Relaxed point defects in Ag3Cu3P2S8 (P1)

Each is one defect in a periodic cell, named by the atoms that it adds and removes. Nearby atoms may have rearranged, and its site needn't be the most stable one. Unless it was free, the lattice is the bulk crystal's, which may come from another functional.

W in place of one Ag atom (Ag11Cu12P8S32W, charge +3), loosely relaxed in HSE06:
64
Lattice="6.2533 -6.3033 7.7084 -6.1558 6.42 7.7004 -6.269 -6.31 7.7058" pbc="T T T"
S -0.836 -1.024 2.201
P -0.028 -0.227 3.888
S -0.881 -0.949 5.564
Ag 0.084 -3.355 5.715
Cu -3.21 -0.888 5.789
S -3.684 3.234 5.943
S 2.542 -3.162 6.015
S -3.781 -3.148 6.007
S -3.747 -6.072 7.743
S 2.486 -6.107 7.686
P -3.166 -4.091 7.71
P 3.118 -4.132 7.722
Ag 0.038 0.061 7.716
S -3.664 0.339 7.696
P -3.155 2.311 7.666
Ag -0.022 -6.234 7.808
S -1.133 -3.982 7.794
S -3.962 -3.121 9.349
S 2.329 -3.147 9.346
S -3.878 3.271 9.318
Cu -3.066 -0.978 9.541
Cu -3.161 -7.269 9.643
Cu 3.102 -7.244 9.6
Cu 0.063 -3.276 9.62
Cu -6.195 3.222 9.601
Cu -6.263 -3.182 9.652
S -0.781 -1.125 9.802
S -7.082 -1.049 9.772
S -0.87 -7.503 9.876
P -6.248 -0.062 11.335
S -0.67 -4.553 11.375
Ag -3.158 -4.408 11.41
S -4.231 -0.293 11.427
P -0.059 -0.125 11.45
S -6.891 1.846 11.385
S 1.969 -6.698 11.532
P -0.091 -6.503 11.51
Ag 3.035 -4.389 11.453
Ag -3.135 2.014 11.503
S -4.264 -6.698 11.602
S -6.83 -4.376 11.566
S -0.84 -7.299 13.228
S -7.048 -0.949 13.204
S -0.878 -0.931 13.151
Ag 0.098 -3.278 13.346
Ag 0.001 -9.718 13.419
W -6.334 -3.123 13.39
Cu -3.168 -0.774 13.4
Cu -9.474 -0.791 13.528
Cu -3.123 -7.212 13.552
S -4.09 -3.125 13.68
Ag 0.052 -6.115 15.299
S -7.147 -3.834 15.326
S -3.718 -6.002 15.434
P -3.145 -4.048 15.542
S -1.135 -3.831 15.475
S -1.115 -10.358 15.576
S -3.871 -3.047 17.143
Cu -3.146 -7.273 17.291
Cu -6.136 -3.205 17.294
S -6.885 -4.479 19.039
S -4.271 -6.673 19.216
Ag -3.179 -4.397 19.306
Ag -6.128 -6.167 22.933

W in place of one Ag atom (Ag11Cu12P8S32W, charge +2, atomic moments summing to 0.9 μB), loosely relaxed in HSE06:
64
Lattice="6.2533 -6.3033 7.7084 -6.1558 6.42 7.7004 -6.269 -6.31 7.7058" pbc="T T T"
S -0.849 -1.048 2.173
P -0.053 -0.225 3.854
S -0.892 -0.971 5.534
Ag 0.079 -3.366 5.737
Cu -3.212 -0.877 5.776
S 2.531 -3.152 6.02
S -3.781 -3.148 6.02
S -3.679 3.233 5.967
S -3.776 -6.072 7.731
S 2.472 -6.084 7.697
P -3.17 -4.099 7.725
P 3.102 -4.114 7.734
S -3.687 0.331 7.689
P -3.152 2.302 7.694
S -1.136 -4.027 7.81
S -3.903 3.257 9.336
S -3.951 -3.13 9.368
S 2.307 -3.138 9.36
Cu -3.085 -0.967 9.539
Cu -3.173 -7.294 9.618
Cu 3.086 -7.257 9.599
Cu 0.031 -3.247 9.623
Cu -6.223 3.194 9.59
Cu -6.252 -3.169 9.674
S -0.788 -1.088 9.781
S -7.066 -1.035 9.761
S -0.881 -7.476 9.865
S -0.71 -4.536 11.377
S -4.23 -0.311 11.447
P -6.256 -0.075 11.364
P -0.067 -0.114 11.447
S -6.888 1.843 11.397
S 1.945 -6.689 11.526
P -0.116 -6.482 11.501
S -6.865 -4.423 11.521
Ag 3.038 -4.391 11.47
Ag -3.14 2.004 11.511
S -4.282 -6.687 11.565
Ag -3.222 -4.332 11.559
S -7.075 -1.009 13.137
S -0.894 -0.943 13.13
S -0.875 -7.289 13.213
Ag 0.116 -3.282 13.342
Ag -0.001 -9.701 13.448
W -6.351 -3.187 13.384
Cu -3.179 -0.776 13.434
Cu -3.16 -7.183 13.519
Cu -9.442 -0.795 13.52
S -4.04 -3.063 13.742
Ag 0.027 -6.099 15.281
Ag -6.25 -6.187 15.377
S -3.742 -6.014 15.427
S -7.2 -3.822 15.384
Ag -6.204 0.113 15.401
P -3.186 -4.049 15.505
S -1.173 -3.821 15.45
S -1.132 -10.34 15.594
S -3.885 -3.059 17.137
Cu -3.138 -7.265 17.299
Cu -6.148 -3.182 17.315
S -6.885 -4.465 19.062
S -4.281 -6.675 19.217
Ag -3.178 -4.397 19.305
Ag -6.16 -6.143 22.885

W in place of one Ag atom (Ag11Cu12P8S32W, charge +1), loosely relaxed in HSE06:
64
Lattice="6.2533 -6.3033 7.7084 -6.1558 6.42 7.7004 -6.269 -6.31 7.7058" pbc="T T T"
S -0.865 -1.039 2.145
P -0.07 -0.222 3.834
S -0.886 -0.997 5.517
Ag 0.091 -3.399 5.745
Cu -3.202 -0.87 5.765
S -3.764 -3.153 6.022
S 2.54 -3.143 6.029
S -3.676 3.223 5.987
S -3.776 -6.082 7.712
S 2.465 -6.075 7.698
P -3.163 -4.11 7.73
P 3.099 -4.109 7.744
S -3.706 0.321 7.688
P -3.14 2.288 7.713
S -1.128 -4.062 7.822
S -3.924 3.242 9.346
S -3.932 -3.137 9.373
S 2.298 -3.131 9.366
Cu -3.071 -0.962 9.532
Cu -3.178 -7.312 9.606
Cu 3.065 -7.278 9.591
Cu 0.017 -3.237 9.634
Cu -6.236 3.212 9.575
Cu -6.227 -3.148 9.703
S -7.046 -1.012 9.733
S -0.88 -7.465 9.849
S -0.771 -1.067 9.768
S -0.752 -4.527 11.385
S -4.218 -0.3 11.425
P -6.255 -0.053 11.359
P -0.053 -0.111 11.445
S -6.869 1.881 11.374
S -4.29 -6.677 11.546
S 1.926 -6.68 11.52
P -0.137 -6.468 11.485
S -6.908 -4.44 11.508
Ag 3.031 -4.393 11.47
Ag -3.128 1.998 11.509
Ag -3.298 -4.276 11.664
S -7.038 -1.132 13.112
S -0.89 -0.944 13.12
S -0.888 -7.286 13.194
Ag 0.131 -3.293 13.343
W -6.378 -3.264 13.415
Cu -3.182 -0.747 13.427
Ag 0.012 -9.689 13.483
Cu -3.176 -7.156 13.508
Cu -9.357 -0.811 13.518
S -4.133 -2.971 13.767
Ag -6.236 -6.137 15.324
Ag 0.012 -6.094 15.27
Ag -6.223 0.049 15.295
S -3.726 -6.024 15.44
S -1.162 -3.821 15.447
P -3.184 -4.043 15.462
S -7.194 -3.825 15.454
S -1.137 -10.33 15.617
S -3.864 -3.088 17.143
Cu -3.115 -7.261 17.326
Cu -6.127 -3.164 17.362
S -6.868 -4.462 19.094
S -4.266 -6.681 19.242
Ag -3.146 -4.407 19.294
Ag -6.172 -6.142 22.892

W in place of one Ag atom (Ag11Cu12P8S32W, atomic moments summing to 0.8 μB), loosely relaxed in HSE06:
64
Lattice="6.2533 -6.3033 7.7084 -6.1558 6.42 7.7004 -6.269 -6.31 7.7058" pbc="T T T"
S -0.913 -1.042 2.183
P -0.109 -0.213 3.852
S -0.96 -0.967 5.531
Ag 0.077 -3.328 5.789
Cu -3.274 -0.841 5.803
S -3.815 -3.166 6.024
S 2.511 -3.135 6.094
S -3.709 3.202 6.136
S 2.48 -6.106 7.67
P -3.21 -4.104 7.727
S -3.825 0.286 7.711
S -3.777 -6.088 7.756
P 3.089 -4.127 7.786
S -1.171 -4.033 7.835
P -3.046 2.237 7.896
S -3.99 -3.151 9.365
S 2.3 -3.207 9.433
S -4.07 3.271 9.42
Cu -3.133 -0.992 9.486
Cu 3.009 -7.342 9.551
Cu -3.218 -7.367 9.656
Cu 0.005 -3.258 9.658
Cu -6.284 -3.174 9.723
Cu -6.313 3.206 9.674
S -0.899 -7.505 9.82
S -0.818 -1.098 9.778
S -7.053 -1.015 9.781
P -6.262 0.013 11.346
S -4.226 -0.01 11.292
S -0.695 -4.553 11.436
Ag -3.183 -4.541 11.384
P -0.067 -0.116 11.426
S 1.906 -6.733 11.506
P -0.144 -6.52 11.477
S -7.048 -4.457 11.478
S -6.965 1.89 11.476
Ag -3.055 2.271 11.504
S -4.336 -6.752 11.628
Ag 2.86 -4.39 11.705
S -4.028 -2.677 12.955
S -0.954 -7.356 13.145
W -6.126 -3.121 13.128
S -7.033 -0.983 13.093
S -0.914 -0.863 13.132
Cu -3.17 -0.47 13.258
Ag -0.042 -9.761 13.394
Ag 0.071 -3.245 13.498
Cu -3.223 -7.121 13.62
Cu -9.402 -0.897 13.611
S -6.503 -3.765 15.139
Ag -0.025 -6.174 15.182
Ag -6.121 -6.31 15.327
Ag 0.094 0.115 15.299
Ag -6.202 0.117 15.377
P -3.164 -4.03 15.46
S -1.141 -10.328 15.595
S -3.635 -6.094 15.584
S -1.084 -3.946 15.576
Cu -5.952 -3.102 17.247
S -3.689 -3.153 17.3
Cu -3.114 -7.317 17.423
S -6.834 -4.457 18.935
S -4.306 -6.775 19.295
Ag -3.224 -4.515 19.39

W in place of one Ag atom (Ag11Cu12P8S32W, charge -1), loosely relaxed in HSE06:
64
Lattice="6.2533 -6.3033 7.7084 -6.1558 6.42 7.7004 -6.269 -6.31 7.7058" pbc="T T T"
S -0.779 -1.478 2.276
P -0.097 -0.132 3.743
S -0.809 -1.052 5.484
Ag 0.147 -3.394 5.615
Cu -3.086 -0.968 5.67
S -3.8 -3.212 6.001
S -3.838 3.224 5.963
S 2.597 -3.15 6.082
Ag -6.035 0.303 7.528
S -3.533 0.311 7.595
P -3.057 2.299 7.591
S 2.523 -6.136 7.688
P 3.159 -4.176 7.757
P -3.216 -4.075 7.762
S -1.188 -3.858 7.783
S -3.995 -5.968 7.939
Ag 0.105 -6.025 8.186
S -3.825 3.222 9.252
S 2.345 -3.176 9.35
Cu -6.232 -3.089 9.444
S -3.951 -3.059 9.387
Cu 3.209 -7.46 9.544
Cu -2.919 -0.994 9.476
S -6.948 -0.947 9.558
Cu -3.162 -7.31 9.663
Cu 0.061 -3.368 9.662
S -0.648 -1.135 9.761
S -0.89 -7.565 9.948
Cu -6.111 2.772 9.913
S -4.031 -0.092 11.22
S -0.771 -4.613 11.399
P -6.069 -0.495 11.388
P -0.006 -0.14 11.433
S 1.958 -6.758 11.481
P -0.112 -6.55 11.55
Ag 2.915 -4.459 11.52
S -7.237 -3.541 11.543
Ag -3.038 2.218 11.527
S -4.269 -6.843 11.602
Ag -3.43 -4.452 11.579
S -6.827 1.443 11.618
S -0.877 -0.94 13.109
W -6.488 -2.328 13.169
Cu -3.151 -0.635 13.242
S -0.832 -7.298 13.295
Ag -0.035 -9.742 13.439
Ag -0.074 -3.382 13.442
S -4.315 -2.654 13.409
Cu -3.149 -7.121 13.572
Cu -9.734 -0.789 13.77
S -7.481 -0.57 14.018
S -7.206 -3.811 15.117
Ag -6.165 -6.185 15.24
P -3.143 -4.089 15.395
S -3.676 -6.099 15.532
Ag -0.131 -0.309 15.48
S -1.07 -10.573 15.584
S -1.102 -3.86 15.626
Cu -6.141 -3.246 17.062
S -3.875 -3.173 17.118
Cu -3.011 -7.271 17.408
S -6.783 -4.486 18.972
Ag -3.06 -4.435 19.185
S -4.238 -6.727 19.315

W in place of one Ag atom (Ag11Cu12P8S32W, charge -2, atomic moments summing to 0.7 μB), loosely relaxed in HSE06:
64
Lattice="6.2533 -6.3033 7.7084 -6.1558 6.42 7.7004 -6.269 -6.31 7.7058" pbc="T T T"
S -0.821 -1.409 2.264
P -0.134 -0.104 3.762
S -0.863 -1.07 5.474
Ag 0.143 -3.387 5.627
Cu -3.138 -0.928 5.678
S -3.834 -3.217 6.024
S 2.576 -3.147 6.112
S -3.883 3.194 6.051
S 2.526 -6.134 7.647
S -3.632 0.281 7.602
P -3.077 2.28 7.716
P 3.157 -4.178 7.779
P -3.233 -4.082 7.778
S -1.203 -3.859 7.785
S -3.963 -5.989 7.964
Ag 0.099 -6.032 8.139
S -4.013 3.22 9.325
S 2.354 -3.221 9.397
Cu -6.237 -3.055 9.45
S -3.958 -3.058 9.4
Cu -2.936 -0.98 9.444
Cu 3.171 -7.43 9.511
S -6.944 -0.902 9.543
Cu -3.205 -7.406 9.725
Cu 0.064 -3.379 9.66
S -0.652 -1.148 9.753
S -0.913 -7.578 9.912
Cu -6.24 2.817 9.906
S -4.029 0.037 11.144
S -0.795 -4.628 11.387
P -6.045 -0.438 11.363
P 0.004 -0.133 11.411
S 1.928 -6.768 11.459
P -0.139 -6.566 11.521
S -7.263 -3.481 11.533
Ag -2.976 2.345 11.516
S -4.304 -6.821 11.641
Ag -3.439 -4.459 11.577
S -6.844 1.479 11.627
Ag 2.902 -4.466 11.66
S -0.877 -0.881 13.102
Cu -3.138 -0.535 13.145
S -0.881 -7.329 13.248
S -4.174 -2.582 13.225
W -6.386 -2.379 13.197
Ag -0.072 -9.776 13.376
Ag -0.104 -3.349 13.413
Cu -3.205 -7.13 13.621
Cu -9.715 -0.858 13.821
S -7.45 -0.642 14.003
S -6.799 -3.809 14.963
Ag -6.126 -6.264 15.208
Ag 0.141 -6.019 15.161
P -3.158 -4.116 15.429
Ag -0.08 -0.268 15.474
S -1.07 -10.538 15.578
S -3.637 -6.15 15.614
S -1.101 -3.867 15.607
Cu -6.033 -3.142 16.975
S -3.789 -3.186 17.198
Cu -2.992 -7.303 17.484
S -6.75 -4.478 18.875
Ag -3.071 -4.464 19.268
S -4.236 -6.751 19.351

W in place of one Ag atom (Ag11Cu12P8S32W, charge -3), loosely relaxed in HSE06:
64
Lattice="6.2533 -6.3033 7.7084 -6.1558 6.42 7.7004 -6.269 -6.31 7.7058" pbc="T T T"
S -0.838 -1.421 2.243
P -0.128 -0.136 3.743
S -0.889 -1.081 5.455
Ag 0.188 -3.386 5.6
Cu -3.162 -0.899 5.697
S -3.832 -3.215 6.008
S 2.61 -3.123 6.127
S -3.943 3.183 6.061
Ag 0.12 -0.091 7.52
S 2.548 -6.134 7.63
S -3.722 0.296 7.595
P -3.007 2.286 7.717
P 3.177 -4.179 7.78
P -3.221 -4.078 7.753
S -1.19 -3.843 7.753
S -3.892 -6.002 7.934
Ag 0.109 -6.002 8.045
S -4.102 3.214 9.264
S 2.382 -3.236 9.41
S -3.938 -3.076 9.386
Cu -2.97 -0.966 9.399
Cu 3.143 -7.433 9.517
Cu -6.218 -3.078 9.472
Cu 0.093 -3.369 9.619
S -6.92 -0.922 9.562
Cu -3.198 -7.482 9.729
S -0.677 -1.157 9.78
Cu -6.321 2.762 9.803
S -0.898 -7.545 9.872
S -3.999 0.117 11.103
S -0.768 -4.617 11.347
P -5.987 -0.426 11.357
P 0.008 -0.123 11.42
S 1.942 -6.721 11.452
P -0.124 -6.55 11.497
Ag -3.371 -4.561 11.506
Ag -3.034 2.47 11.46
S -4.305 -6.884 11.638
S -7.164 -3.543 11.573
S -6.82 1.472 11.622
Ag -9.288 1.788 11.61
Ag 2.947 -4.392 11.707
S -3.957 -2.561 13.021
S -0.848 -0.853 13.117
Cu -3.102 -0.458 13.117
S -0.86 -7.29 13.234
W -6.176 -2.46 13.187
Ag -0.079 -9.736 13.369
Ag -0.139 -3.381 13.429
Cu -3.182 -7.078 13.618
Cu -9.675 -0.912 13.819
S -7.397 -0.804 14.046
S -6.158 -3.846 14.934
Ag 0.062 -5.897 15.227
P -3.377 -4.091 15.439
Ag -0.016 -0.256 15.488
S -1.053 -10.534 15.575
S -3.632 -6.182 15.639
S -1.289 -3.808 15.553
Cu -6.042 -3.121 17.119
S -3.788 -3.196 17.308
Cu -2.955 -7.268 17.515
S -6.787 -4.475 18.894
S -4.232 -6.763 19.35
